Relaxed surfaces of LiVO3 (P21/c)

Miller indices refer to the conventional cell with roughly a = 5.8 Å, b = 8.2 Å, c = 9.7 Å, beta = 102.4°. A slab's termination, or an adsorbate's site, needn't be the most stable one. Unless it was free, the lattice is the bulk crystal's, which may come from another functional.

A (011) slab (16 Li, 48 O and 16 V atoms), relaxed in r2SCAN+rVV10 with the first 34 atoms held:
80
Lattice="5.7411 0 0 1.9874 12.6275 0 0 0 28.7641" pbc="T T F"
Li 3.281 2.639 11.752
Li 1.466 8.919 11.782
O 6.348 10.779 12.146
V 2.432 5.828 12.168
O 1.371 2.159 12.631
O 5.269 8.115 12.576
V 6.321 12.331 12.697
Li 5.873 3.675 12.857
Li 4.616 9.908 12.929
O 0.882 5.588 13.051
O 3.816 5.871 13.322
V 5.327 6.759 13.523
O 4.141 2.803 13.64
O 2.124 8.261 13.558
O 4.809 12.436 13.602
V 1.439 0.951 13.767
O 5.63 0.048 13.911
O 3.865 9.898 14.853
V 2.315 8.994 14.997
O 5.354 7.142 15.124
O 1.63 1.685 15.206
V 4.168 3.187 15.241
O 6.673 10.137 15.162
O 5.679 4.075 15.442
O 2.871 4.357 15.713
Li 4.879 0.037 15.835
Li 3.622 6.271 15.907
O 2.383 7.787 16.133
V 5.162 10.243 16.067
O 4.226 1.83 16.188
V 1.321 4.118 16.596
O 5.134 11.794 16.618
Li 2.288 1.027 16.982
Li 6.213 7.307 17.012
O 1.995 2.856 7.244
O 5.939 9.607 7.404
V 2.245 3.462 8.679
O 3.871 4.233 8.661
V 6.101 10.059 8.909
O 0.943 4.727 8.978
O 1.939 10.891 9.137
O 4.78 11.256 9.361
Li 6.677 6.88 9.694
O 2.187 2.182 9.795
V 5.136 4.604 9.813
Li 3.002 0.51 9.943
O 6.031 8.697 9.895
V 3.265 11.053 10.264
O 4.987 6.126 10.456
Li 4.328 7.959 10.822
Li 0.562 1.737 10.871
O 5.231 3.426 10.998
O 2.325 7.072 11.063
O 3.149 12.46 11.12
O 2.608 4.449 11.344
O 3.374 9.753 11.306
O 4.236 0.765 11.425
O 5.259 9.181 17.339
O 1.145 5.497 17.42
O 0.38 0.193 17.458
O 2.593 10.113 17.644
O 1.429 2.874 17.701
O 4.264 6.52 17.766
Li 5.167 1.987 17.942
Li 3.191 8.209 17.893
O 4.508 3.82 18.308
V 2.476 11.52 18.5
Li 6.493 9.436 18.821
O 3.464 1.249 18.869
V 4.359 5.342 18.952
O 1.566 7.764 18.969
Li 2.817 3.066 19.07
O 6.702 11.317 19.403
O 3.802 11.682 19.627
O 2.81 5.219 19.786
V 5.381 12.514 19.855
O 5.624 5.713 20.104
V 1.509 6.484 20.085
O 3.556 0.339 21.36
O 1.759 7.09 21.52
